Relaxed structures from a DFT study of these cases:
- bis(ethylcyclopentadienyl)ruthenium adsorbed on a full inhibitor layer of pivalic acid (bound by tBuCOOH → C5H9O2* + ½ H2; 3.4 per nm²) on bare Cu(111)
- the reaction Ru(EtCp)2 → C14H17Ru* + H* (by C-H scission; Ru(EtCp)2 = bis(ethylcyclopentadienyl)ruthenium) at a full inhibitor layer of pivalic acid (bound by tBuCOOH → C5H9O2* + ½ H2; 3.4 per nm²) on bare Cu(111)
- bis(ethylcyclopentadienyl)ruthenium adsorbed on a full inhibitor layer of pivalic acid (bound by tBuCOOH → C5H9O2* + ½ H2; 3.4 per nm²), less one molecule per cell, on bare Cu(111)
- the reaction Ru(EtCp)2 → C14H17Ru* + H* (by C-H scission; Ru(EtCp)2 = bis(ethylcyclopentadienyl)ruthenium) at a full inhibitor layer of pivalic acid (bound by tBuCOOH → C5H9O2* + ½ H2; 3.4 per nm²), less one molecule per cell, on bare Cu(111)

They can include metastable forms and reference structures, such as a clean host or a free molecule. Learned potentials proposed many of the starting structures, and made any amorphous part.

A slab (C39Cu108H63O10Ru), relaxed in r2SCAN+rVV10 with the first 54 atoms held:
221
Lattice="13.0813 0 0 -6.5407 11.3288 0 0 0 32.5" pbc="T T F"
Cu 2.907 0 6
Cu 7.267 0 6
Cu 11.628 0 6
Cu 0.727 1.259 6
Cu 5.087 1.259 6
Cu 9.448 1.259 6
Cu -1.454 2.518 6
Cu 2.907 2.518 6
Cu 7.267 2.518 6
Cu 0.727 3.776 6
Cu 5.087 3.776 6
Cu 9.448 3.776 6
Cu -1.454 5.035 6
Cu 2.907 5.035 6
Cu 7.267 5.035 6
Cu -3.634 6.294 6
Cu 0.727 6.294 6
Cu 5.087 6.294 6
Cu -1.454 7.553 6
Cu 2.907 7.553 6
Cu 7.267 7.553 6
Cu -3.634 8.811 6
Cu 0.727 8.811 6
Cu 5.087 8.811 6
Cu -5.814 10.07 6
Cu -1.453 10.07 6
Cu 2.907 10.07 6
Cu 1.454 0 8.056
Cu 5.814 0 8.056
Cu 10.174 0 8.056
Cu -0.727 1.259 8.056
Cu 3.634 1.259 8.056
Cu 7.994 1.259 8.056
Cu 1.454 2.518 8.056
Cu 5.814 2.518 8.056
Cu 10.174 2.518 8.056
Cu -0.727 3.776 8.056
Cu 3.634 3.776 8.056
Cu 7.994 3.776 8.056
Cu -2.907 5.035 8.056
Cu 1.454 5.035 8.056
Cu 5.814 5.035 8.056
Cu -0.727 6.294 8.056
Cu 3.634 6.294 8.056
Cu 7.994 6.294 8.056
Cu -2.907 7.553 8.056
Cu 1.454 7.553 8.056
Cu 5.814 7.553 8.056
Cu -5.087 8.811 8.056
Cu -0.727 8.811 8.056
Cu 3.634 8.811 8.056
Cu -2.907 10.07 8.056
Cu 1.454 10.07 8.056
Cu 5.814 10.07 8.056
Cu -0.002 0.005 10.099
Cu 2.165 1.253 10.112
Cu 6.536 1.255 10.095
Cu 10.909 1.278 10.12
Cu 4.34 2.52 10.138
Cu 8.695 2.502 10.109
Cu 2.167 3.737 10.132
Cu 6.527 3.745 10.128
Cu 10.898 3.75 10.09
Cu -0.003 5.001 10.086
Cu 4.388 5.013 10.144
Cu 8.711 5.022 10.075
Cu -2.19 6.286 10.069
Cu 2.177 6.266 10.079
Cu 6.522 6.296 10.133
Cu -0.004 7.546 10.1
Cu 4.354 7.523 10.084
Cu 8.687 7.54 10.115
Cu -2.177 8.816 10.113
Cu 2.152 8.796 10.107
Cu 6.538 8.784 10.094
Cu -0.019 10.036 10.126
Cu -4.37 10.055 10.077
Cu 4.35 10.062 10.06
Cu -2.171 11.304 10.106
Cu 2.172 11.315 10.072
Cu -0.008 2.504 10.164
Cu 5.048 8.841 12.041
Cu 5.097 1.212 12.084
Cu 9.448 1.21 12.105
Cu 9.414 3.777 12.088
Cu 2.9 5.027 12.086
Cu 7.295 5.037 12.08
Cu -1.5 5.054 12.06
Cu 0.719 6.268 12.084
Cu 9.442 6.282 12.11
Cu -1.482 7.516 12.1
Cu 2.894 7.524 12.088
Cu -3.63 8.792 12.111
Cu 7.264 10.043 12.085
Cu 2.899 10.054 12.102
Cu -3.634 11.264 12.072
Cu 0.751 11.292 12.071
Cu 5.047 11.3 12.102
Cu 0.677 1.202 12.183
Cu 7.289 2.447 12.206
Cu 2.906 2.471 12.2
Cu 11.569 2.517 12.246
Cu 0.729 3.785 12.178
Cu 5.101 3.751 12.23
Cu 5.077 6.293 12.2
Cu 0.732 8.746 12.207
Cu 7.286 7.551 12.251
Cu -1.457 10.038 12.268
O 0.8 1.148 14.136
O 2.859 2.038 14.114
O -1.562 3.314 14.099
O 0.514 4.157 14.103
O 4.882 6.87 14.089
O 7.235 2.477 14.177
O 5.462 3.847 14.166
O 6.859 7.919 14.17
O 0.658 8.752 14.174
O -1.023 10.233 14.215
C -0.614 3.965 14.638
C 5.719 7.636 14.648
C 1.894 1.46 14.69
C 6.47 3.329 14.721
H 4.394 9.927 14.696
C -0.067 9.61 14.761
H -2.496 5.787 14.96
H -0.929 6.624 14.987
H 8.748 4.533 15.138
H 7.473 5.76 15.104
H 6.076 10.244 15.127
H -3.111 10.735 15.29
H 8.102 0.271 15.416
H -4.82 10.271 15.368
C 5.137 9.832 15.496
C -1.605 5.983 15.562
H 2.418 10.056 15.577
C 7.925 4.97 15.707
H 3.194 7.911 15.671
C 5.295 8.362 15.925
C -4.024 10.81 15.885
C -0.898 4.671 15.964
C 1.678 10.706 16.036
C 2.117 0.953 16.112
C 6.901 3.881 16.082
H 1.052 5.621 16.078
H 5.703 0.444 16.249
H 4.124 1.768 16.176
H 5.206 5.214 16.19
C 0.339 9.968 16.192
H 10.329 3.602 16.316
H 4.792 10.43 16.343
H -0.008 0.61 16.419
H 8.403 2.344 16.394
C 3.96 7.84 16.443
H -1.911 6.527 16.459
H 1.176 7.988 16.541
H 8.335 5.423 16.615
H 7.347 8.579 16.587
C 0.396 5.013 16.7
C 3.23 1.737 16.795
C -1.823 3.822 16.834
C 5.724 4.498 16.825
H 4.021 6.796 16.754
H -3.849 10.324 16.848
C -0.677 10.881 16.85
C 7.591 2.825 16.938
C 0.846 1.019 16.952
H 2.913 2.768 16.97
H 0.944 4.113 16.984
C 6.388 8.253 16.99
C 0.515 8.701 17.028
H -1.631 10.375 16.984
H 2.042 11.018 17.019
H -1.356 2.873 17.1
H 5.007 3.733 17.124
H 0.619 2.049 17.229
H -0.449 8.221 17.21
H 6.888 2.054 17.257
H 6.491 7.227 17.348
H 3.642 8.435 17.303
H 0.158 5.571 17.61
H 6.08 4.999 17.728
H 3.479 1.283 17.758
H 8.004 3.3 17.831
H -2.057 4.356 17.758
H 6.135 8.887 17.844
H -0.314 11.178 17.838
H 0.989 0.45 17.875
H 0.938 8.969 18
H -4.193 8.154 18.203
C -3.3 8.277 18.797
H -2.463 6.2 18.902
C -2.382 7.245 19.164
H -3.29 10.469 19.263
H 8.076 5.697 19.428
C -2.823 9.5 19.359
H 0.659 7.154 19.665
H 7.191 4.246 19.93
C -1.33 7.82 19.949
C -1.613 9.22 20.064
C 7.451 5.267 20.214
H 6.524 5.843 20.251
C -0.116 7.098 20.442
H -0.361 6.038 20.55
H -1.013 9.944 20.594
Ru -3.249 8.094 20.965
H 6.93 7.981 21.246
H 9.083 4.673 21.489
C 8.181 5.289 21.55
H 0.768 8.677 21.646
C 0.447 7.639 21.75
C 7.839 7.875 21.819
C 8.569 6.658 22.015
H 1.313 7.057 22.068
H 7.546 4.826 22.317
H -0.307 7.6 22.537
C -4.559 8.929 22.497
H -4.864 9.965 22.529
C -3.373 6.977 22.825
C -3.401 8.374 23.121
H -2.625 6.27 23.154
H -2.679 8.916 23.712

A slab (C39Cu108H63O10Ru), relaxed in r2SCAN+rVV10 with the first 54 atoms held:
221
Lattice="13.0813 0 0 -6.5407 11.3288 0 0 0 32.5" pbc="T T F"
Cu 2.907 0 6
Cu 7.267 0 6
Cu 11.628 0 6
Cu 0.727 1.259 6
Cu 5.087 1.259 6
Cu 9.448 1.259 6
Cu -1.454 2.518 6
Cu 2.907 2.518 6
Cu 7.267 2.518 6
Cu 0.727 3.776 6
Cu 5.087 3.776 6
Cu 9.448 3.776 6
Cu -1.454 5.035 6
Cu 2.907 5.035 6
Cu 7.267 5.035 6
Cu -3.634 6.294 6
Cu 0.727 6.294 6
Cu 5.087 6.294 6
Cu -1.454 7.553 6
Cu 2.907 7.553 6
Cu 7.267 7.553 6
Cu -3.634 8.811 6
Cu 0.727 8.811 6
Cu 5.087 8.811 6
Cu -5.814 10.07 6
Cu -1.453 10.07 6
Cu 2.907 10.07 6
Cu 1.454 0 8.056
Cu 5.814 0 8.056
Cu 10.174 0 8.056
Cu -0.727 1.259 8.056
Cu 3.634 1.259 8.056
Cu 7.994 1.259 8.056
Cu 1.454 2.518 8.056
Cu 5.814 2.518 8.056
Cu 10.174 2.518 8.056
Cu -0.727 3.776 8.056
Cu 3.634 3.776 8.056
Cu 7.994 3.776 8.056
Cu -2.907 5.035 8.056
Cu 1.454 5.035 8.056
Cu 5.814 5.035 8.056
Cu -0.727 6.294 8.056
Cu 3.634 6.294 8.056
Cu 7.994 6.294 8.056
Cu -2.907 7.553 8.056
Cu 1.454 7.553 8.056
Cu 5.814 7.553 8.056
Cu -5.087 8.811 8.056
Cu -0.727 8.811 8.056
Cu 3.634 8.811 8.056
Cu -2.907 10.07 8.056
Cu 1.454 10.07 8.056
Cu 5.814 10.07 8.056
Cu -0.002 0.014 10.1
Cu 6.505 1.216 10.133
Cu 10.894 1.235 10.054
Cu 0.002 2.503 10.084
Cu 8.703 2.529 10.075
Cu 2.197 3.739 10.118
Cu 6.487 3.753 10.072
Cu 10.89 3.784 10.103
Cu -0.017 5.01 10.098
Cu 4.354 5.019 10.091
Cu 8.714 5.03 10.063
Cu -2.186 6.267 10.107
Cu 2.194 6.278 10.103
Cu 6.527 6.317 10.093
Cu 0.004 7.527 10.075
Cu 8.712 7.527 10.11
Cu 4.349 7.558 10.14
Cu -2.17 8.814 10.106
Cu 2.192 8.776 10.129
Cu 6.534 8.793 10.099
Cu 4.362 10.037 10.105
Cu -4.354 10.057 10.07
Cu -0.027 10.057 10.131
Cu -2.175 11.314 10.15
Cu 2.154 11.297 10.079
Cu 2.168 1.264 10.151
Cu 4.335 2.473 10.222
Cu 9.431 1.297 11.999
Cu 11.592 2.514 12.046
Cu 7.232 5.011 11.993
Cu -5.799 10.102 12.042
Cu 11.618 -0.001 12.08
Cu 7.234 2.516 12.058
Cu 0.726 3.769 12.087
Cu 9.404 3.783 12.136
Cu 0.727 6.264 12.087
Cu 5.085 6.28 12.123
Cu 9.452 6.276 12.129
Cu -1.449 7.519 12.086
Cu -3.638 8.79 12.088
Cu 0.702 8.75 12.084
Cu 2.909 10.001 12.102
Cu -3.673 11.297 12.105
Cu 0.711 11.284 12.146
Cu 0.652 1.268 12.224
Cu 5.031 3.798 12.189
Cu -1.403 5.002 12.21
Cu 2.876 4.986 12.153
Cu 7.301 7.538 12.181
Cu 5.129 8.781 12.189
Cu 5.061 1.226 12.318
Cu 2.849 2.473 12.348
Cu 2.932 7.462 12.29
Cu -1.5 10.009 12.265
H 2.278 8.314 13.748
O 3.364 11.013 13.823
O 9.353 5.069 13.919
H 10.262 2.458 13.977
O 0.286 1.993 14.138
H 5.693 3.348 14.051
H 6.83 5.848 14.145
O 5.561 9.087 14.106
O 1.163 11.161 14.102
O -1.525 4.957 14.242
O 7.501 7.969 14.164
O -1.628 10.106 14.24
O 5.07 1.004 14.347
Ru 3.867 5.862 14.339
C 8.874 0.191 14.388
O 2.491 2.222 14.354
H 8.03 2.979 14.491
H 0.751 6.23 14.532
C 5.375 4.212 14.633
C 2.552 7.607 14.595
H -5.887 11.136 14.639
C -2.689 5.159 14.664
C 5.977 5.501 14.706
C 6.629 8.731 14.676
C 1.328 2.192 14.835
H -4.368 10.256 14.909
C -1.472 11.19 14.879
H 11.24 1.445 15.033
C 10.35 2.063 15.002
C 1.419 6.851 15.115
H 6.963 1.765 15.202
H -2.895 7.711 15.202
C 7.905 2.283 15.329
C 9.09 1.322 15.39
C -5.284 10.616 15.383
C 4.389 4.155 15.641
H -1.292 7.105 15.619
H 3.818 9.11 15.616
H 10.474 2.922 15.655
H 0.361 4.436 15.669
C 3.024 8.398 15.725
H 3.744 3.309 15.777
C 5.413 6.182 15.834
H 8.138 6.298 15.81
H 2.093 4.473 15.894
C -2.333 7.131 15.939
C 6.981 9.461 15.974
H 5.153 10.614 16.026
C -2.883 5.703 16.079
H 0.76 10.262 16.103
H 7.852 2.878 16.241
H 5.695 7.159 16.187
H -0.462 9.027 16.235
H -5.018 11.323 16.16
C 1.157 2.551 16.329
C 1.172 4.073 16.298
H -2.855 9.563 16.381
C -1.271 11.022 16.409
H -0.982 2.677 16.492
H 8.341 4.678 16.467
C 4.477 5.323 16.465
C 8.734 5.692 16.481
C 1.289 7.143 16.455
H -4.417 8.222 16.532
C -0.157 9.998 16.614
H 3.171 1.757 16.662
H 5.168 1.868 16.669
C 5.756 9.997 16.69
C 9.277 0.764 16.809
H -0.357 1.069 16.81
C 2.281 8.1 16.844
H 10.108 0.064 16.854
C -0.168 2.129 16.934
H -1.037 4.89 16.899
H -2.384 7.632 16.907
C 7.794 8.673 16.982
C -2.518 10.376 17.009
H 0.546 6.722 17.118
H 5.138 9.183 17.071
H -3.327 11.08 17.136
H 8.387 0.258 17.172
C 5.575 0.991 17.166
C 2.279 2.015 17.221
C -2.081 4.994 17.164
H 6.642 1.157 17.277
H 1.045 4.463 17.311
H 10.592 4.009 17.396
H 7.199 7.886 17.448
H 9.496 1.596 17.484
H 8.633 6.081 17.496
H 6.071 10.589 17.552
H 0.04 9.911 17.685
H 1.949 1.125 17.76
C 3.881 5.501 17.82
H 3.021 6.17 17.772
H -4.958 9.348 17.776
H -0.149 2.354 18.005
H 2.545 2.752 17.981
H -2.266 9.973 17.995
H -2.144 5.593 18.077
H 5.148 0.935 18.171
H 3.503 4.536 18.158
C 2.473 8.642 18.235
H 2.322 9.726 18.225
H 5.263 7.022 18.54
H 3.516 8.504 18.541
C 4.899 6.033 18.828
H 5.764 5.371 18.901
H 0.509 8.181 19.048
C 1.563 8.025 19.29
H 1.721 6.947 19.378
H 4.449 6.122 19.819
H 1.75 8.469 20.269

A slab (C25Cu108H45O10), relaxed in r2SCAN+rVV10 with the first 54 atoms held:
188
Lattice="13.0813 0 0 -6.5407 11.3288 0 0 0 25" pbc="T T F"
Cu 2.907 0 6
Cu 7.267 0 6
Cu 11.628 0 6
Cu 0.727 1.259 6
Cu 5.087 1.259 6
Cu 9.448 1.259 6
Cu -1.454 2.518 6
Cu 2.907 2.518 6
Cu 7.267 2.518 6
Cu 0.727 3.776 6
Cu 5.087 3.776 6
Cu 9.448 3.776 6
Cu -1.454 5.035 6
Cu 2.907 5.035 6
Cu 7.267 5.035 6
Cu -3.634 6.294 6
Cu 0.727 6.294 6
Cu 5.087 6.294 6
Cu -1.454 7.553 6
Cu 2.907 7.553 6
Cu 7.267 7.553 6
Cu -3.634 8.811 6
Cu 0.727 8.811 6
Cu 5.087 8.811 6
Cu -5.814 10.07 6
Cu -1.453 10.07 6
Cu 2.907 10.07 6
Cu 1.454 0 8.056
Cu 5.814 0 8.056
Cu 10.174 0 8.056
Cu -0.727 1.259 8.056
Cu 3.634 1.259 8.056
Cu 7.994 1.259 8.056
Cu 1.454 2.518 8.056
Cu 5.814 2.518 8.056
Cu 10.174 2.518 8.056
Cu -0.727 3.776 8.056
Cu 3.634 3.776 8.056
Cu 7.994 3.776 8.056
Cu -2.907 5.035 8.056
Cu 1.454 5.035 8.056
Cu 5.814 5.035 8.056
Cu -0.727 6.294 8.056
Cu 3.634 6.294 8.056
Cu 7.994 6.294 8.056
Cu -2.907 7.553 8.056
Cu 1.454 7.553 8.056
Cu 5.814 7.553 8.056
Cu -5.087 8.811 8.056
Cu -0.727 8.811 8.056
Cu 3.634 8.811 8.056
Cu -2.907 10.07 8.056
Cu 1.454 10.07 8.056
Cu 5.814 10.07 8.056
Cu 0.004 0.014 10.107
Cu 6.532 1.248 10.072
Cu 2.165 1.266 10.121
Cu 10.901 1.255 10.074
Cu 0.014 2.512 10.14
Cu 4.348 2.531 10.136
Cu 8.707 2.496 10.088
Cu 6.539 3.749 10.117
Cu -2.169 3.785 10.097
Cu 2.17 3.752 10.128
Cu 4.38 5.031 10.143
Cu 8.693 5.012 10.102
Cu -2.174 6.272 10.146
Cu 2.144 6.277 10.115
Cu -0.026 7.521 10.125
Cu 4.358 7.52 10.092
Cu 8.688 7.528 10.108
Cu -2.188 8.768 10.09
Cu 2.179 8.794 10.068
Cu 6.538 8.774 10.102
Cu -0.017 10.042 10.065
Cu -4.376 10.056 10.066
Cu 4.363 10.058 10.067
Cu -2.192 11.319 10.062
Cu 2.175 11.318 10.075
Cu -0.006 5.034 10.171
Cu 6.525 6.276 10.166
Cu 5.09 1.192 12.077
Cu 9.469 1.207 12.108
Cu 7.29 2.383 12.121
Cu 11.588 2.467 12.092
Cu 9.43 3.729 12.083
Cu 2.905 5.038 12.09
Cu 9.403 6.255 12.101
Cu 2.891 7.577 12.088
Cu -3.667 8.802 12.079
Cu 0.746 8.83 12.058
Cu 5.057 8.851 12.075
Cu 7.253 10.049 12.083
Cu -1.46 10.058 12.08
Cu 2.906 10.063 12.106
Cu -3.623 11.262 12.05
Cu 0.731 11.257 12.078
Cu 5.059 11.308 12.112
Cu 0.699 1.218 12.232
Cu 2.935 2.5 12.198
Cu 0.726 3.778 12.17
Cu 5.111 3.767 12.196
Cu -1.514 4.995 12.228
Cu 7.278 4.994 12.174
Cu 5.033 6.34 12.229
Cu 7.274 7.542 12.248
Cu -1.53 7.552 12.208
Cu 0.719 6.341 12.255
O 6.181 4.22 13.938
O 3.042 2.014 14.106
O 7.205 2.242 14.109
O 0.683 3.958 14.099
O 4.918 6.947 14.136
O 0.754 7.174 14.13
O -1.319 8.019 14.137
O 1.057 0.969 14.176
O -1.404 4.771 14.185
O 7.05 7.625 14.22
H 1.073 10.258 14.543
C 6.824 3.33 14.603
C -0.167 7.886 14.639
C 2.189 1.263 14.662
C -0.352 4.321 14.723
C 5.903 7.474 14.733
H -2.778 10.446 14.677
H -4.473 9.989 14.908
H -0.648 10.54 14.867
H 5.93 10.066 15.115
H 4.25 9.508 15.152
H 9.227 4.241 15.276
H 8.077 5.587 15.345
C 0.289 10.194 15.307
C -3.602 10.432 15.398
H 2.302 8.463 15.712
C 5.183 9.545 15.722
H 4.685 1.197 15.813
C 2.624 0.514 15.924
H -0.641 1.979 15.905
C 8.404 4.676 15.851
C 0.17 8.76 15.86
C 7.243 3.677 16.021
H 10.939 2.889 16.145
C 5.655 8.123 16.101
H 0.563 10.873 16.117
H 8.535 1.94 16.241
C -0.353 4.119 16.236
H 5.69 5.164 16.162
H -3.309 9.793 16.229
H 1.639 3.249 16.268
H 3.797 7.002 16.271
H 7.725 8.729 16.398
H 0.595 0.028 16.53
C 3.872 1.137 16.538
C -1.103 2.795 16.464
H 1.609 4.979 16.549
H -2.087 5.399 16.512
H -1.892 8.447 16.498
C 1.512 8.375 16.455
H 5.007 10.127 16.63
C 7.723 2.439 16.772
C 1.08 4.045 16.754
C 6.087 4.345 16.754
H 8.785 4.944 16.84
H -0.535 6.192 16.765
H 1.51 7.347 16.821
H 6.908 1.723 16.898
H 3.66 2.147 16.894
H 5.276 3.639 16.938
C -1.086 5.267 16.916
C 4.568 7.417 16.914
C 6.937 8.199 16.925
C -0.931 8.712 16.932
C 1.514 0.412 16.968
H 7.3 7.198 17.165
H 1.745 9.036 17.294
H 4.204 0.538 17.39
H 1.305 1.379 17.425
H -1.024 9.687 17.414
H -1.091 2.541 17.528
H 4.989 6.612 17.513
H 4.106 8.129 17.601
H 6.432 4.729 17.717
H -0.693 7.983 17.707
H 8.076 2.731 17.763
H 1.078 3.876 17.834
H -4.71 11.054 17.757
H 6.731 8.719 17.864
H -1.153 5.084 17.992

A slab (C39Cu108H63O10Ru), relaxed in r2SCAN+rVV10 with the first 54 atoms held:
221
Lattice="13.0813 0 0 -6.5407 11.3288 0 0 0 32.5" pbc="T T F"
Cu 2.907 0 6
Cu 7.267 0 6
Cu 11.628 0 6
Cu 0.727 1.259 6
Cu 5.087 1.259 6
Cu 9.448 1.259 6
Cu -1.454 2.518 6
Cu 2.907 2.518 6
Cu 7.267 2.518 6
Cu 0.727 3.776 6
Cu 5.087 3.776 6
Cu 9.448 3.776 6
Cu -1.454 5.035 6
Cu 2.907 5.035 6
Cu 7.267 5.035 6
Cu -3.634 6.294 6
Cu 0.727 6.294 6
Cu 5.087 6.294 6
Cu -1.454 7.553 6
Cu 2.907 7.553 6
Cu 7.267 7.553 6
Cu -3.634 8.811 6
Cu 0.727 8.811 6
Cu 5.087 8.811 6
Cu -5.814 10.07 6
Cu -1.453 10.07 6
Cu 2.907 10.07 6
Cu 1.454 0 8.056
Cu 5.814 0 8.056
Cu 10.174 0 8.056
Cu -0.727 1.259 8.056
Cu 3.634 1.259 8.056
Cu 7.994 1.259 8.056
Cu 1.454 2.518 8.056
Cu 5.814 2.518 8.056
Cu 10.174 2.518 8.056
Cu -0.727 3.776 8.056
Cu 3.634 3.776 8.056
Cu 7.994 3.776 8.056
Cu -2.907 5.035 8.056
Cu 1.454 5.035 8.056
Cu 5.814 5.035 8.056
Cu -0.727 6.294 8.056
Cu 3.634 6.294 8.056
Cu 7.994 6.294 8.056
Cu -2.907 7.553 8.056
Cu 1.454 7.553 8.056
Cu 5.814 7.553 8.056
Cu -5.087 8.811 8.056
Cu -0.727 8.811 8.056
Cu 3.634 8.811 8.056
Cu -2.907 10.07 8.056
Cu 1.454 10.07 8.056
Cu 5.814 10.07 8.056
Cu 8.741 0.022 10.125
Cu 13.063 0.011 10.103
Cu 2.146 1.259 10.111
Cu 6.548 1.265 10.108
Cu 10.875 1.254 10.095
Cu 4.329 2.514 10.117
Cu 2.167 3.741 10.126
Cu 6.534 3.736 10.121
Cu -2.18 3.785 10.086
Cu -0.005 5.028 10.145
Cu 4.377 5.021 10.127
Cu 8.714 4.999 10.087
Cu -2.173 6.277 10.134
Cu 2.152 6.278 10.096
Cu 6.521 6.279 10.131
Cu -0.025 7.534 10.107
Cu 4.361 7.513 10.093
Cu 8.689 7.529 10.096
Cu -2.185 8.776 10.084
Cu 2.187 8.811 10.074
Cu 6.539 8.771 10.099
Cu -4.379 10.062 10.063
Cu 0.004 10.06 10.066
Cu 4.356 10.06 10.07
Cu -2.185 11.326 10.056
Cu -0.016 2.509 10.151
Cu 8.702 2.47 10.177
Cu 0.756 8.842 12.046
Cu -3.619 11.268 12.037
Cu 5.095 1.194 12.073
Cu 11.563 2.501 12.113
Cu 5.067 3.744 12.136
Cu 9.413 3.759 12.135
Cu 2.886 5.036 12.071
Cu 7.278 5 12.082
Cu 9.408 6.265 12.083
Cu 2.92 7.573 12.079
Cu -3.667 8.809 12.063
Cu 5.063 8.824 12.07
Cu 7.247 10.043 12.072
Cu -1.45 10.07 12.052
Cu 2.905 10.082 12.13
Cu 0.75 11.308 12.098
Cu 5.053 11.286 12.103
Cu 0.646 1.215 12.207
Cu 2.881 2.457 12.203
Cu 0.724 3.767 12.164
Cu -1.489 5.03 12.184
Cu 0.72 6.334 12.171
Cu 5.061 6.29 12.222
Cu 7.274 7.53 12.226
Cu -1.535 7.572 12.197
Cu 7.258 2.455 12.282
Cu 9.503 1.167 12.67
H 10.192 2.674 13.13
O 2.942 1.648 14.041
O 0.826 7.293 13.954
O 5.116 3.703 14.057
O 0.773 4.037 14.09
O -1.283 4.932 14.128
O 0.863 0.826 14.172
O 5.047 6.645 14.175
O 7.143 7.44 14.197
O -1.29 7.987 14.157
H 0.818 10.479 14.245
O 6.948 2.44 14.273
H -3.014 10.109 14.369
H 11.089 0.244 14.536
C 10.008 0.42 14.524
C -0.091 7.961 14.539
C 2.042 0.953 14.608
H -4.7 9.626 14.648
C 6.013 3.148 14.748
C -0.237 4.509 14.689
C 6.017 7.224 14.741
H -0.885 10.478 14.749
H 2.984 10.788 14.697
H 4.42 9.158 14.926
H 6.066 9.793 15.002
H 2.399 8.589 15.149
C -3.805 10.032 15.125
C 0.138 10.318 15.093
H 8.606 1.729 15.544
H 4.491 0.818 15.646
H 10.256 2.312 15.555
C 5.288 9.283 15.575
C 9.641 1.412 15.652
C 0.327 8.908 15.674
C 2.477 0.068 15.784
H 6.841 5.438 15.828
H 0.384 11.074 15.837
H -3.46 9.31 15.867
H 4.364 4.875 16.035
C 1.79 8.724 16.042
H -0.635 2.391 16.13
C 5.76 7.909 16.083
C 5.989 3.466 16.243
H 8.039 4.186 16.161
C -0.179 4.512 16.21
H 1.934 4.997 16.19
H 1.073 2.772 16.334
H -1.73 6.024 16.346
H 3.816 6.963 16.295
C 3.765 0.558 16.413
H 3.835 3.245 16.358
C 7.05 4.561 16.435
H 0.875 6.386 16.389
H 7.836 8.467 16.396
H 4.99 9.91 16.414
H -6.076 10.94 16.461
C 0.064 3.065 16.625
C 4.597 3.981 16.604
H -2.31 4.377 16.584
H -1.624 8.821 16.629
H 2.157 9.592 16.586
C 1.015 5.348 16.66
H 1.943 7.858 16.679
H 6.001 1.345 16.803
C -1.481 5.057 16.786
C 4.649 7.284 16.915
C 7.007 8.04 16.947
C -0.573 8.745 16.901
C -5.126 11.271 16.867
C 9.851 0.78 17.014
H 3.59 1.435 17.034
C 6.407 2.296 17.131
H -2.353 11.108 17.051
H 7.489 2.217 17.185
H 12.067 0.864 17.284
H 7.318 7.07 17.335
H 1.272 0.893 17.38
H -0.412 7.784 17.39
H 7.071 4.858 17.488
H 5.018 6.427 17.476
C 11.113 0.532 17.648
H 4.287 8.025 17.633
H -0.341 9.532 17.624
H -4.795 10.54 17.607
H 7.802 0.143 17.677
H -0.052 2.955 17.706
H 4.542 4.205 17.673
H 1.123 5.282 17.747
C 8.865 0.143 17.845
H 6.78 8.685 17.8
H -1.387 5.177 17.867
H 6.048 2.475 18.147
H 9.414 4.431 18.444
C 4.376 11.048 18.805
C 2.975 10.806 18.93
Ru 9.883 1.602 19.092
C 9.561 3.761 19.276
H 5.153 10.682 19.461
H -1.297 3.775 19.579
H 2.489 10.225 19.7
H 7.476 3.124 19.785
C 10.812 3.412 19.872
C 8.534 3.07 19.986
C 9.152 2.303 21.019
C 10.568 2.508 20.955
H -0.543 1.827 21.323
H 8.637 1.666 21.723
H 4.421 11.221 21.802
C 11.607 1.957 21.881
C 11.213 0.646 22.55
H -1.263 2.707 22.654
H 12.027 0.264 23.167
H 10.343 0.777 23.196
